Relaxed structures: Li5TiNAs2

In Li5TiNAs2, one Ti atom in 4 was replaced by Sc, V or Zr. All runs used one cell of 36 atoms, in which the atoms and the lattice relaxed.

Sc substituting for Ti in Li5TiNAs2 (P4/mmm), 1 in 4, relaxed in PBEsol:
{"group": "I4/mmm", "cell": {"a": 11.075, "c": 8.073}, "sites": [["As", "8i", 0, 0.2548, 0], ["As", "8j", 0, 0.2514, 0.5], ["Li", "8h", 0.2486, 0.2486, 0], ["Li", "16k", 0.1208, 0.3792, 0.25], ["Li", "16m", 0.1214, 0.1214, 0.2547], ["N", "4d", 0, 0.5, 0.25], ["N", "4e", 0, 0, 0.2603], ["Sc", "2a", 0, 0, 0], ["Ti", "2b", 0, 0, 0.5], ["Ti", "4c", 0, 0.5, 0]]}

V substituting for Ti in Li5TiNAs2 (P4/mmm), 1 in 4, spin-polarized, relaxed in PBEsol:
{"group": "I4/mmm", "cell": {"a": 10.989, "c": 7.894}, "sites": [["As", "8i", 0, 0.2491, 0], ["As", "8j", 0, 0.2486, 0.5], ["Li", "8h", 0.2472, 0.2472, 0.5], ["Li", "16k", 0.1223, 0.3777, 0.25], ["Li", "16m", 0.1218, 0.1218, 0.2444], ["N", "4d", 0, 0.5, 0.25], ["N", "4e", 0, 0, 0.2439], ["Ti", "2b", 0, 0, 0.5], ["Ti", "4c", 0, 0.5, 0], ["V", "2a", 0, 0, 0]]}

Zr substituting for Ti in Li5TiNAs2 (P4/mmm), 1 in 4, relaxed in PBEsol:
36
Lattice="0 -0.0003 8.159 5.5172 5.5185 4.0793 -5.5172 5.5188 -4.0797" pbc="T T T"
Li -2.723 2.725 0.001
As -2.749 5.515 -0.017
Ti -0.005 5.511 0.081
N -0.005 5.52 1.973
Li 1.343 1.351 2.13
Li -1.341 4.18 2.067
Li 1.331 4.18 2.067
Li -1.344 6.856 2.061
Li 1.333 6.856 2.061
Li 1.349 9.685 2.093
Li -2.801 2.803 4.08
As -0.005 2.782 4.063
Li 2.791 2.803 4.08
As -2.725 5.527 4.06
As 2.715 5.527 4.06
As -0.005 8.268 4.062
Ti -0.005 10.987 4.071
Ti -0.005 5.516 4.161
Li 1.344 1.35 6.009
Li 1.349 9.683 6.045
Li -1.341 4.18 6.141
Li 1.331 4.18 6.141
N -0.005 5.52 6.053
Li -1.345 6.855 6.147
Li 1.334 6.855 6.147
Li 4.158 4.166 6.172
N 5.512 5.517 6.182
Li 4.164 6.869 6.21
As -0.005 2.803 8.14
As 2.739 5.514 8.142
As -0.005 8.245 8.14
Zr -0.005 0.019 8.152
Li 2.712 2.725 8.16
Li 4.158 4.165 10.125
N 5.512 5.516 10.093
Li 4.163 6.869 10.088
